Relaxed structures from a DFT study of an N dangling bond (backed by three Ga) near the interface of Si3N4 on GaN(1-100)

They can include metastable forms and reference structures, such as a clean host or a free molecule. Learned potentials proposed many of the starting structures, and made any amorphous part.

A reaction's end (Ga80H19N150Si50, net moment 1 μB), relaxed in r2SCAN:
299
Lattice="12.7344 0 0 0 10.3688 0 -0.7444 -0.0573 24.4299" pbc="T T T"
H 7.707 9.908 0.007
Ga 4.679 2.419 0.459
Ga 10.939 2.439 0.536
Ga 7.781 2.586 0.46
N 4.55 4.464 0.539
N 1.419 9.603 0.625
Ga 1.461 2.525 0.669
N 1.286 4.57 0.707
N 7.685 4.6 0.713
N 10.842 9.686 0.701
N 10.822 4.455 0.764
Ga 1.271 7.683 0.922
Ga 4.548 7.746 0.942
Ga 10.831 7.722 0.944
N 4.731 9.687 0.866
Ga 7.707 7.71 0.976
N 7.764 9.649 0.992
Ga 12.537 10.332 1.53
N 3.091 1.927 1.609
N 9.336 1.946 1.551
N 12.539 1.917 1.567
N 6.249 1.987 1.588
Ga 2.945 5.13 1.587
Ga 3.026 10.336 1.648
Ga 9.352 0.009 1.746
Ga 6.096 5.122 1.698
Ga 12.437 5.139 1.706
Ga 6.215 0.051 1.806
Ga 9.271 5.132 1.752
N 2.907 7.082 1.764
N 6.097 7.058 1.849
N 9.277 7.071 1.887
N 12.41 7.097 1.861
Ga 12.517 2.538 3.445
N 12.522 9.716 3.431
Ga 3.019 2.557 3.454
Ga 6.177 2.568 3.463
Ga 9.335 2.553 3.452
N 2.965 4.51 3.451
N 6.122 4.506 3.522
N 12.486 4.489 3.525
N 2.972 9.696 3.482
N 9.3 4.492 3.56
Ga 2.932 7.733 3.579
Ga 6.123 7.748 3.63
Ga 12.474 7.758 3.631
N 6.163 9.71 3.598
N 9.352 9.711 3.562
Ga 9.307 7.749 3.657
N 1.396 1.93 4.377
N 4.588 1.928 4.419
N 7.757 1.93 4.419
N 10.932 1.924 4.401
Ga 1.366 5.138 4.414
Ga 4.529 5.153 4.44
Ga 1.372 10.346 4.389
Ga 10.959 10.345 4.432
Ga 10.905 5.14 4.471
Ga 7.711 5.152 4.472
N 1.348 7.096 4.491
N 4.518 7.105 4.504
N 7.707 7.102 4.537
N 10.897 7.095 4.542
Ga 4.548 10.347 4.45
Ga 7.759 10.351 4.48
Ga 1.383 2.558 6.242
N 1.371 9.7 6.236
Ga 4.569 2.569 6.269
Ga 7.746 2.565 6.277
Ga 10.931 2.552 6.265
N 1.377 4.51 6.263
N 4.548 4.52 6.28
N 7.718 4.512 6.301
N 10.908 4.501 6.305
Ga 1.359 7.741 6.312
Ga 4.536 7.752 6.327
N 4.54 9.707 6.278
N 7.749 9.701 6.293
N 10.948 9.696 6.271
Ga 7.717 7.748 6.351
Ga 10.902 7.738 6.353
Ga 6.145 -0.015 7.172
N -0.201 1.916 7.193
N 2.97 1.933 7.191
N 6.153 1.939 7.216
N 9.342 1.921 7.201
Ga -0.218 5.134 7.202
Ga 9.308 5.14 7.233
Ga 2.961 5.154 7.212
Ga 6.133 5.159 7.23
N 2.946 7.107 7.229
N 12.506 7.089 7.226
Ga -0.197 10.331 7.195
Ga 2.946 10.347 7.184
Ga 9.351 10.336 7.181
N 6.122 7.112 7.251
N 9.302 7.093 7.253
Ga 2.979 2.583 9.038
N -0.213 4.485 9.038
Ga -0.246 7.724 9.049
N -0.185 9.68 9.031
N 2.956 9.711 9.016
N 6.148 9.724 8.982
N 9.341 9.679 8.991
Ga -0.195 2.534 9.054
Ga 6.16 2.592 9.072
Ga 9.342 2.551 9.056
N 2.981 4.531 9.058
N 6.142 4.535 9.067
N 9.29 4.498 9.071
Ga 9.281 7.725 9.084
Ga 2.948 7.755 9.052
Ga 6.128 7.769 9.081
Ga 4.563 0.033 9.875
Ga 7.753 -0.018 9.879
N 10.887 7.046 9.943
N 1.348 7.091 9.95
Ga 10.932 10.288 9.915
N 1.415 1.908 9.995
N 7.758 1.944 10.003
N 10.945 1.874 9.974
N 4.551 1.991 10.013
Ga 1.375 5.132 9.967
Ga 10.908 5.093 9.954
Ga 4.573 5.175 10.021
Ga 7.706 5.155 10.049
N 4.53 7.127 9.986
N 7.69 7.106 10.043
Ga 1.393 10.323 9.998
N 7.755 9.685 11.646
N 4.612 9.78 11.647
N 10.945 9.585 11.696
Ga 1.456 2.524 11.839
Ga 10.972 2.457 11.83
N 10.898 4.399 11.757
N 1.404 4.469 11.79
Ga 10.829 7.644 11.765
Ga 1.293 7.735 11.753
Ga 4.485 7.822 11.786
Ga 7.797 2.598 11.866
Ga 4.563 2.674 11.876
N 7.657 4.55 11.91
N 4.606 4.621 11.888
Ga 7.647 7.761 11.9
N 1.429 9.692 11.859
Ga 6.223 0.051 12.549
N -0.305 6.961 12.635
Ga 9.357 10.146 12.627
N 6.171 1.972 12.654
Ga -0.238 4.962 12.712
N 2.852 7.105 12.708
N 9.381 1.736 12.795
N -0.099 1.85 12.755
Ga 9.331 4.962 12.792
Ga 2.939 5.171 12.769
N 9.268 6.945 12.772
Ga -0.232 10.246 12.757
Ga 3.135 10.337 12.77
N 5.998 7.373 12.94
N 3.032 1.93 12.981
Ga 6.119 5.303 13.048
H 6.161 2.15 13.661
H 11.961 9.895 14.145
Si 2.668 7.988 14.232
N 3.839 9.174 14.15
N 8.962 9.207 14.218
Si -0.299 7.422 14.301
N 9.296 3.887 14.375
N -0.316 4.043 14.353
N 3.163 4.351 14.42
Si 9.277 7.549 14.449
Si 5.451 8.562 14.364
N 6.367 9.979 14.378
Si 9.578 2.196 14.515
Si -0.108 2.382 14.463
N 1.054 8.455 14.615
Si 2.91 2.664 14.651
N 6.019 5.002 14.997
N 10.882 7.518 14.967
N 11.164 1.781 15.133
Si 7.872 10.05 15.194
N 1.399 2.148 15.397
N 0.29 6.286 15.417
Si 4.474 4.426 15.528
N 8.424 6.331 15.5
H 11.168 0.861 15.561
N 8.576 1.239 15.633
N 2.875 7.151 15.691
N 4.272 2.654 15.808
N 5.572 7.58 15.759
Si 9.178 4.69 15.859
Si -0.361 4.826 15.852
Si 6.762 6.315 16.04
H 10.938 7.298 15.955
Si 1.272 7.444 16.095
H 7.325 3.523 16.445
N 10.777 4.857 16.517
N 7.684 9.054 16.556
Si 4.191 7.118 16.695
H 6.707 8.815 16.698
N 2.227 0.11 16.895
N 8.245 3.571 16.885
N 4.26 5.374 16.99
Si 1.616 1.758 17.141
H 1.588 4.87 17.113
N 0.646 4.511 17.236
Si 8.643 1.895 17.303
Si 4.422 2.24 17.473
N 0.79 8.019 17.569
H 9.9 9.777 17.587
Si 1.036 9.72 17.849
N 6.608 6.261 17.903
N 12.042 9.952 17.935
N 4.782 0.597 18.027
Si 8.527 9.474 17.958
N 2.846 2.52 18.144
Si 10.858 5.35 18.126
N 3.84 8.099 18.084
Si 3.427 9.843 18.102
N 5.617 3.291 18.241
N 7.731 0.676 18.311
N 0.232 2.01 18.267
N 10.096 2.124 18.282
Si 5.368 5.092 18.255
N 10.896 7.044 18.304
Si 12.077 8.217 18.468
Si 11.501 1.055 18.701
Si 0.369 3.711 18.726
H 2.32 6.204 18.864
Si 6.203 0.277 19.035
N 9.328 5.139 18.977
N 8.455 8.083 18.973
N 11.575 4.232 19.244
N 2.083 9.848 19.238
Si 6.854 7.511 19.285
Si 9.962 3.529 19.416
Si 9.533 6.846 19.395
Si 3.412 7.001 19.416
N 6.036 9.007 19.42
N 4.751 5.851 19.711
Si 5.789 2.775 19.911
Si 2.755 2.886 19.866
N 1.566 4.172 19.92
H 7.508 4.349 19.894
N -0.151 8.363 20.078
H 5.321 8.933 20.14
N 11.061 0.46 20.354
N 5.993 1.177 20.513
N 4.307 3.272 20.509
Si 1.479 8.928 20.521
N 6.958 3.838 20.59
N 2.819 7.835 20.819
N 9.456 2.85 20.941
H 8.597 0.24 21.004
N 2.103 1.813 21.006
H 12.063 3.345 20.965
N 9.968 6.883 21.016
N 6.875 7.215 21.011
Si 4.768 4.804 21.12
H 10.676 6.171 21.221
Si 11.869 9.504 21.166
H 7.048 6.26 21.292
H 2.755 1.133 21.373
Si 1.738 4.98 21.47
Si 10.603 1.699 21.556
N -0.648 2.526 21.562
N 0.688 9.775 21.813
Si 8.022 3.234 21.883
N 3.338 5.218 21.886
Si 0.946 2.317 22.159
Si 5.881 1.009 22.302
N 1.145 6.391 22.361
Si 9.781 7.818 22.399
H 11.553 3.888 22.485
Si 2.613 7.447 22.51
Si 6.919 8.254 22.454
N 10.963 9.063 22.527
N 1.204 3.916 22.667
N 5.568 4.841 22.695
N 8.5 9.008 22.681
N 5.731 9.581 22.673
N 7.112 2.103 22.912
N 8.437 4.604 22.867
N 11.44 4.837 22.869
N 2.68 9.179 23.117
N 10.134 1.32 23.206
N 4.424 1.253 23.311
Si 0.318 5.194 23.434
Si 4.062 5.287 23.441
Si 9.826 10.021 23.397
Si 1.206 10.075 23.391
Si 6.98 5.325 23.536
Si 4.176 9.92 23.54
N 1.013 1.384 23.57
Si 9.944 5.151 23.591
N 9.895 6.815 23.745
N 3.734 6.92 23.692
N 6.878 7.022 23.662
H 0.01 6.801 24.102

A reaction's end (Ga80H17N150Si50, net moment 1 μB), relaxed in r2SCAN:
297
Lattice="12.7344 0 0 0 10.3688 0 -0.7444 -0.0573 24.4299" pbc="T T T"
Ga 4.678 2.425 0.449
Ga 7.786 2.582 0.448
Ga 10.945 2.443 0.522
N 4.552 4.466 0.53
N 1.421 9.606 0.616
Ga 1.464 2.529 0.662
N 1.289 4.573 0.7
N 7.689 4.599 0.705
N 10.848 9.688 0.69
N 10.829 4.457 0.753
Ga 1.272 7.687 0.913
Ga 4.549 7.746 0.935
Ga 10.832 7.724 0.934
N 4.723 9.688 0.862
Ga 7.707 7.697 0.967
N 7.761 9.597 1.097
N 9.341 1.951 1.538
Ga 12.54 10.335 1.52
N 3.092 1.93 1.602
N 12.541 1.919 1.558
N 6.25 1.992 1.576
Ga 2.948 5.133 1.58
Ga 3.023 10.339 1.641
Ga 9.361 0.02 1.712
Ga 6.098 5.116 1.689
Ga 9.277 5.126 1.743
Ga 12.441 5.142 1.698
Ga 6.209 0.062 1.78
N 6.093 7.049 1.841
N 2.908 7.084 1.755
N 9.284 7.062 1.879
N 12.412 7.1 1.851
Ga 12.519 2.541 3.436
Ga 3.02 2.56 3.447
Ga 9.337 2.552 3.443
N 2.967 4.513 3.444
N 12.524 9.717 3.422
Ga 6.179 2.567 3.455
N 6.124 4.504 3.515
N 12.488 4.491 3.517
N 2.97 9.697 3.475
N 9.352 9.713 3.544
N 9.303 4.49 3.552
Ga 2.933 7.734 3.57
Ga 6.125 7.749 3.617
Ga 9.307 7.749 3.644
Ga 12.475 7.759 3.622
N 6.16 9.712 3.586
N 1.397 1.932 4.369
N 4.589 1.929 4.411
N 7.759 1.929 4.41
N 10.934 1.925 4.392
Ga 1.368 5.14 4.407
Ga 4.532 5.154 4.432
Ga 1.372 10.348 4.382
Ga 4.544 10.349 4.441
Ga 10.962 10.347 4.419
Ga 10.906 5.141 4.463
Ga 7.713 5.152 4.462
N 1.349 7.097 4.483
N 4.519 7.106 4.495
N 7.708 7.103 4.526
N 10.898 7.097 4.533
Ga 7.759 10.351 4.465
Ga 1.384 2.559 6.235
N 1.372 9.7 6.228
Ga 4.571 2.57 6.261
Ga 7.748 2.565 6.267
Ga 10.932 2.553 6.257
N 1.379 4.511 6.256
N 4.55 4.521 6.272
N 7.72 4.512 6.292
N 10.909 4.502 6.297
Ga 1.361 7.741 6.304
Ga 7.718 7.748 6.34
Ga 10.903 7.738 6.344
Ga 4.538 7.752 6.318
N 4.542 9.707 6.268
N 7.75 9.702 6.28
N 10.948 9.696 6.258
Ga 6.147 -0.015 7.162
N -0.2 1.917 7.185
N 2.972 1.933 7.183
N 6.155 1.939 7.208
N 9.343 1.921 7.193
Ga -0.217 5.134 7.195
Ga 9.31 5.14 7.225
Ga 2.963 5.154 7.205
Ga 6.135 5.159 7.222
N 2.947 7.107 7.222
N 6.124 7.113 7.243
N 9.303 7.093 7.245
N 12.507 7.09 7.218
Ga -0.197 10.332 7.186
Ga 2.947 10.347 7.176
Ga 9.351 10.337 7.171
Ga -0.193 2.534 9.047
Ga 2.981 2.583 9.031
Ga 9.344 2.551 9.048
N -0.211 4.484 9.031
Ga -0.244 7.723 9.042
Ga 2.95 7.755 9.044
N -0.184 9.68 9.022
N 2.958 9.711 9.008
N 6.15 9.724 8.973
N 9.343 9.678 8.981
Ga 6.162 2.592 9.065
N 2.983 4.531 9.051
N 6.144 4.534 9.06
N 9.292 4.498 9.063
Ga 9.283 7.724 9.076
Ga 6.131 7.768 9.073
Ga 4.565 0.033 9.868
Ga 7.755 -0.019 9.871
Ga 10.91 5.093 9.947
N 10.889 7.045 9.936
N 1.35 7.091 9.943
Ga 10.933 10.288 9.908
N 1.417 1.907 9.989
N 7.76 1.944 9.996
N 10.947 1.873 9.967
N 4.553 1.991 10.006
Ga 1.377 5.131 9.961
Ga 4.575 5.175 10.014
Ga 7.708 5.154 10.042
N 4.532 7.126 9.979
N 7.692 7.105 10.036
Ga 1.395 10.322 9.991
N 7.758 9.684 11.638
N 4.614 9.779 11.64
Ga 1.295 7.734 11.747
N 10.946 9.584 11.688
Ga 1.458 2.523 11.833
Ga 10.974 2.456 11.824
N 10.901 4.398 11.751
N 1.406 4.468 11.784
Ga 10.831 7.643 11.758
Ga 4.488 7.821 11.779
Ga 7.799 2.597 11.859
Ga 4.565 2.673 11.87
N 7.659 4.549 11.904
N 4.609 4.62 11.881
Ga 7.65 7.76 11.894
N 1.431 9.691 11.852
Ga 6.225 0.05 12.543
N 6.173 1.971 12.647
N -0.303 6.96 12.629
Ga 9.359 10.145 12.621
N -0.096 1.849 12.749
Ga -0.236 4.96 12.707
N 2.854 7.103 12.702
N 9.383 1.735 12.789
Ga 9.333 4.96 12.786
Ga 2.942 5.169 12.763
N 9.27 6.944 12.766
Ga -0.23 10.245 12.75
Ga 3.137 10.336 12.764
N 6.001 7.371 12.934
N 3.034 1.929 12.976
Ga 6.122 5.302 13.044
H 6.164 2.149 13.654
N 3.841 9.173 14.143
H 11.963 9.892 14.137
Si 2.671 7.986 14.227
N 8.964 9.205 14.212
N -0.313 4.042 14.347
Si -0.296 7.42 14.296
N 9.299 3.886 14.37
N 3.167 4.35 14.415
Si 9.28 7.547 14.443
Si 5.454 8.561 14.358
N 6.37 9.977 14.371
Si 9.581 2.195 14.51
Si -0.105 2.381 14.458
Si 2.913 2.663 14.647
N 1.057 8.453 14.61
N 6.022 5.002 14.992
N 10.885 7.516 14.961
N 11.167 1.779 15.127
Si 7.874 10.048 15.188
N 1.402 2.147 15.393
N 0.292 6.285 15.413
Si 4.478 4.425 15.524
N 8.428 6.33 15.494
H 11.17 0.861 15.557
N 8.578 1.237 15.629
N 2.878 7.149 15.687
N 4.276 2.653 15.804
Si -0.358 4.824 15.847
N 5.574 7.579 15.754
Si 9.181 4.688 15.854
H 10.94 7.298 15.95
Si 6.766 6.316 16.038
Si 1.275 7.443 16.09
H 7.327 3.522 16.445
N 10.779 4.855 16.513
N 7.685 9.053 16.551
Si 4.194 7.117 16.691
H 6.708 8.815 16.695
N 2.231 0.11 16.891
N 8.249 3.568 16.881
N 4.265 5.372 16.987
Si 1.619 1.757 17.138
H 1.591 4.867 17.109
N 0.648 4.508 17.232
Si 8.646 1.891 17.299
Si 4.427 2.241 17.47
N 0.793 8.019 17.565
H 9.903 9.77 17.579
Si 1.039 9.72 17.845
N 6.613 6.262 17.9
N 12.045 9.951 17.935
N 4.786 0.599 18.029
Si 8.53 9.47 17.953
N 2.85 2.52 18.139
Si 10.861 5.348 18.122
N 3.844 8.099 18.078
Si 3.432 9.843 18.098
N 5.625 3.289 18.237
N 7.739 0.672 18.312
N 0.235 2.006 18.267
N 10.1 2.122 18.275
Si 5.376 5.092 18.25
N 10.899 7.043 18.299
Si 12.08 8.215 18.465
Si 11.501 1.052 18.702
Si 0.372 3.708 18.723
H 2.33 6.202 18.864
Si 6.209 0.277 19.036
N 9.331 5.137 18.974
N 8.457 8.083 18.971
N 11.578 4.23 19.24
N 2.087 9.849 19.233
Si 6.856 7.513 19.293
Si 9.964 3.525 19.41
Si 9.535 6.846 19.39
Si 3.421 7.002 19.413
N 6.035 9.008 19.418
N 4.763 5.854 19.708
Si 5.8 2.771 19.909
Si 2.762 2.887 19.86
N 1.571 4.172 19.915
H 7.511 4.357 19.891
N -0.147 8.364 20.075
H 5.324 8.935 20.141
N 11.043 0.454 20.357
N 6.017 1.175 20.519
N 4.317 3.269 20.502
Si 1.483 8.931 20.515
N 6.963 3.842 20.586
N 2.825 7.839 20.814
N 9.456 2.835 20.933
N 2.117 1.815 21.005
H 12.073 3.359 20.958
N 9.978 6.888 21.009
N 6.879 7.233 21.023
Si 4.778 4.801 21.114
H 10.69 6.181 21.213
Si 11.871 9.503 21.164
H 7.025 6.276 21.309
H 2.778 1.148 21.382
N -0.633 2.53 21.541
Si 1.745 4.983 21.464
Si 10.622 1.707 21.552
N 0.693 9.783 21.804
Si 8.028 3.237 21.877
N 3.347 5.212 21.878
Si 0.957 2.321 22.152
Si 5.895 1.009 22.315
N 1.155 6.394 22.355
Si 9.786 7.827 22.389
H 11.558 3.895 22.476
Si 2.618 7.455 22.505
Si 6.939 8.279 22.473
N 10.981 9.059 22.534
N 1.209 3.92 22.662
N 5.576 4.845 22.69
N 8.518 9.032 22.651
N 5.74 9.589 22.696
N 7.123 2.109 22.908
N 8.446 4.606 22.858
N 11.446 4.842 22.86
N 2.685 9.185 23.11
N 10.143 1.322 23.193
N 4.425 1.26 23.307
Si 0.324 5.199 23.427
Si 4.067 5.29 23.433
Si 9.83 10.022 23.385
Si 1.209 10.079 23.382
Si 6.989 5.325 23.529
Si 4.182 9.925 23.542
N 1.015 1.388 23.564
Si 9.949 5.157 23.581
N 9.895 6.82 23.735
N 3.74 6.924 23.682
N 6.893 7.023 23.657
H 0.011 6.802 24.093

A reaction's end (Ga80H19N150Si50, net moment 1 μB), relaxed in HSE06:
299
Lattice="12.7344 0 0 0 10.3688 0 -0.7444 -0.0573 24.4299" pbc="T T T"
H 7.711 9.893 0.011
Ga 4.683 2.418 0.459
Ga 10.957 2.454 0.531
Ga 7.788 2.597 0.495
N 4.558 4.466 0.533
N 1.421 9.611 0.62
Ga 1.465 2.526 0.663
N 1.292 4.577 0.706
N 7.689 4.601 0.706
N 10.826 9.698 0.686
N 10.829 4.468 0.757
Ga 1.274 7.69 0.915
Ga 4.548 7.746 0.932
Ga 10.831 7.739 0.92
N 4.726 9.688 0.858
Ga 7.707 7.701 0.963
N 7.753 9.634 0.995
Ga 12.523 10.336 1.507
N 3.095 1.93 1.603
N 12.547 1.923 1.563
N 6.25 1.984 1.587
N 9.347 1.958 1.552
Ga 2.95 5.135 1.583
Ga 3.022 10.338 1.641
Ga 9.345 0.013 1.728
Ga 6.099 5.125 1.692
Ga 9.281 5.141 1.745
Ga 12.442 5.152 1.699
Ga 6.212 0.045 1.801
N 2.91 7.086 1.756
N 6.096 7.058 1.843
N 12.409 7.109 1.848
N 9.281 7.076 1.875
Ga 12.522 2.542 3.439
N 2.969 4.514 3.446
N 12.521 9.723 3.42
Ga 3.02 2.559 3.45
Ga 6.178 2.569 3.465
Ga 9.342 2.558 3.453
N 6.126 4.508 3.515
N 12.489 4.495 3.517
N 2.972 9.7 3.476
N 9.304 4.498 3.553
Ga 2.934 7.735 3.573
Ga 6.125 7.749 3.624
Ga 9.309 7.755 3.644
Ga 12.474 7.764 3.619
N 6.16 9.713 3.595
N 9.351 9.718 3.554
N 1.399 1.933 4.373
N 4.588 1.931 4.416
N 7.76 1.933 4.415
N 10.937 1.928 4.398
Ga 1.368 5.141 4.408
Ga 4.533 5.154 4.436
Ga 1.37 10.348 4.381
Ga 4.546 10.348 4.447
Ga 10.958 10.347 4.423
Ga 10.909 5.145 4.465
Ga 7.715 5.154 4.466
N 1.349 7.1 4.483
N 4.52 7.107 4.499
N 7.71 7.105 4.529
N 10.899 7.1 4.534
Ga 7.761 10.352 4.474
Ga 1.385 2.559 6.239
N 1.372 9.702 6.23
Ga 4.57 2.57 6.266
Ga 7.749 2.566 6.274
Ga 10.934 2.554 6.262
N 1.379 4.512 6.258
N 4.55 4.521 6.276
N 7.721 4.514 6.296
N 10.911 4.504 6.3
Ga 1.361 7.742 6.305
Ga 7.72 7.748 6.345
Ga 10.904 7.74 6.346
Ga 4.538 7.752 6.323
N 4.541 9.708 6.274
N 7.75 9.704 6.289
N 10.95 9.699 6.264
Ga 6.146 -0.015 7.169
N -0.198 1.918 7.191
N 2.972 1.934 7.189
N 6.155 1.94 7.212
N 9.345 1.923 7.198
Ga -0.216 5.134 7.199
Ga 9.312 5.141 7.229
Ga 2.962 5.154 7.208
Ga 6.136 5.159 7.226
N 2.947 7.108 7.226
N 6.124 7.114 7.247
N 9.305 7.094 7.249
N 12.508 7.091 7.222
Ga -0.197 10.332 7.19
Ga 2.947 10.346 7.18
Ga 9.352 10.337 7.176
Ga 2.98 2.581 9.037
N -0.211 4.485 9.035
Ga -0.243 7.723 9.047
Ga 2.95 7.753 9.049
N -0.183 9.68 9.027
N 2.958 9.71 9.013
N 6.15 9.723 8.979
N 9.344 9.679 8.986
Ga -0.192 2.533 9.052
Ga 6.162 2.59 9.069
Ga 9.345 2.55 9.053
N 2.982 4.531 9.055
N 6.144 4.534 9.065
N 9.293 4.499 9.068
Ga 9.284 7.724 9.081
Ga 6.13 7.767 9.079
Ga 4.565 0.03 9.874
Ga 7.755 -0.02 9.875
N 10.89 7.046 9.943
Ga 10.934 10.287 9.912
N 1.417 1.907 9.995
N 7.76 1.944 9.999
N 10.947 1.874 9.973
N 4.553 1.99 10.011
Ga 1.377 5.13 9.965
Ga 10.911 5.092 9.952
Ga 4.574 5.173 10.017
Ga 7.708 5.153 10.046
N 1.35 7.091 9.951
N 4.532 7.126 9.987
N 7.693 7.104 10.041
Ga 1.396 10.32 9.995
N 7.758 9.682 11.642
N 4.614 9.777 11.646
N 10.947 9.584 11.692
Ga 1.459 2.522 11.84
Ga 10.974 2.455 11.83
N 10.901 4.398 11.756
N 1.406 4.466 11.788
Ga 10.833 7.641 11.767
Ga 1.296 7.732 11.757
Ga 4.485 7.821 11.788
Ga 7.798 2.592 11.862
Ga 4.566 2.668 11.875
N 7.658 4.545 11.909
N 4.609 4.615 11.884
Ga 7.652 7.76 11.899
N 1.433 9.69 11.857
Ga 6.226 0.043 12.548
N -0.301 6.96 12.637
Ga 9.359 10.143 12.623
N 6.173 1.964 12.65
Ga -0.235 4.96 12.711
N 2.854 7.098 12.708
N 9.382 1.734 12.792
N -0.096 1.85 12.755
Ga 9.332 4.956 12.791
Ga 2.944 5.163 12.765
N 9.27 6.939 12.768
Ga -0.229 10.244 12.75
Ga 3.137 10.33 12.768
N 6.001 7.368 12.938
N 3.034 1.925 12.983
Ga 6.119 5.298 13.044
H 6.165 2.141 13.654
N 3.846 9.161 14.139
H 11.967 9.872 14.142
Si 2.672 7.978 14.233
N 8.963 9.195 14.207
Si -0.297 7.42 14.303
N 9.301 3.88 14.372
N -0.306 4.044 14.353
N 3.172 4.344 14.416
Si 9.277 7.539 14.446
Si 5.457 8.55 14.356
N 6.374 9.965 14.375
Si 9.583 2.19 14.511
Si -0.104 2.383 14.461
N 1.06 8.448 14.617
Si 2.911 2.662 14.652
N 6.017 4.996 14.993
N 10.881 7.506 14.964
N 11.169 1.776 15.122
Si 7.88 10.038 15.189
N 1.402 2.145 15.398
N 0.288 6.29 15.428
H 11.175 0.858 15.547
Si 4.475 4.422 15.528
N 8.419 6.317 15.492
N 8.588 1.226 15.629
N 2.876 7.152 15.698
N 4.267 2.655 15.814
N 5.576 7.575 15.758
Si 9.179 4.681 15.856
Si -0.36 4.825 15.852
H 10.938 7.277 15.948
Si 6.756 6.302 16.034
Si 1.273 7.451 16.1
H 7.327 3.519 16.462
N 10.776 4.856 16.511
N 7.699 9.042 16.55
Si 4.196 7.117 16.698
H 6.727 8.781 16.678
N 2.222 0.112 16.91
N 8.254 3.556 16.881
N 4.262 5.373 16.986
Si 1.615 1.759 17.142
H 1.583 4.864 17.112
N 0.644 4.5 17.233
Si 8.652 1.881 17.296
Si 4.416 2.242 17.478
N 0.786 8.026 17.575
H 9.905 9.777 17.607
N 6.603 6.255 17.896
Si 1.03 9.725 17.865
N 12.038 9.953 17.942
N 4.774 0.603 18.041
Si 8.526 9.465 17.958
N 2.842 2.525 18.145
Si 10.862 5.348 18.119
N 3.839 8.101 18.085
Si 3.42 9.845 18.112
N 5.619 3.289 18.241
N 7.733 0.668 18.304
N 0.239 2.001 18.272
N 10.1 2.116 18.278
Si 5.365 5.088 18.252
N 10.9 7.04 18.306
Si 12.072 8.22 18.474
Si 11.504 1.054 18.71
Si 0.372 3.701 18.724
H 2.323 6.194 18.852
Si 6.205 0.273 19.024
N 9.335 5.131 18.972
N 8.455 8.071 18.969
N 11.578 4.227 19.231
N 2.079 9.846 19.248
Si 6.852 7.502 19.268
Si 9.97 3.522 19.404
Si 9.537 6.838 19.396
Si 3.408 6.998 19.411
N 6.041 9.003 19.399
N 4.746 5.842 19.705
Si 5.798 2.767 19.908
Si 2.758 2.887 19.865
N 1.569 4.171 19.922
H 7.521 4.337 19.894
N -0.166 8.377 20.085
H 5.329 8.925 20.119
N 11.062 0.477 20.36
N 6.016 1.17 20.513
N 4.317 3.264 20.504
Si 1.465 8.926 20.527
N 6.975 3.821 20.587
N 2.804 7.825 20.813
N 9.475 2.838 20.935
N 2.14 1.812 21.02
H -0.624 3.411 20.95
N 9.984 6.88 21.012
N 6.847 7.197 20.988
Si 4.765 4.797 21.111
H 10.694 6.175 21.219
Si 11.85 9.515 21.181
H 6.944 6.234 21.27
H 2.833 1.204 21.433
Si 10.672 1.735 21.544
N -0.593 2.562 21.499
Si 1.745 4.98 21.473
N 0.675 9.765 21.823
Si 8.051 3.235 21.87
N 3.346 5.217 21.883
Si 0.972 2.326 22.152
Si 5.875 0.982 22.291
N 1.155 6.385 22.367
Si 9.775 7.836 22.38
Si 6.911 8.233 22.426
H 11.568 3.904 22.476
Si 2.614 7.445 22.504
N 10.911 9.112 22.526
N 8.474 8.983 22.592
N 1.222 3.92 22.678
N 5.575 4.823 22.684
N 5.725 9.571 22.666
N 7.152 2.061 22.918
N 8.447 4.592 22.867
N 11.454 4.841 22.873
N 2.678 9.176 23.11
N 10.258 1.36 23.194
N 4.435 1.249 23.305
Si 0.331 5.194 23.439
Si 4.071 5.288 23.436
Si 1.206 10.077 23.389
Si 9.719 10.077 23.382
H 8.246 0.758 23.531
Si 6.986 5.318 23.525
Si 4.175 9.913 23.536
N 1.025 1.39 23.562
Si 9.953 5.163 23.585
N 6.87 7.01 23.647
N 9.892 6.825 23.727
N 3.742 6.921 23.68
H 0.005 6.81 24.09
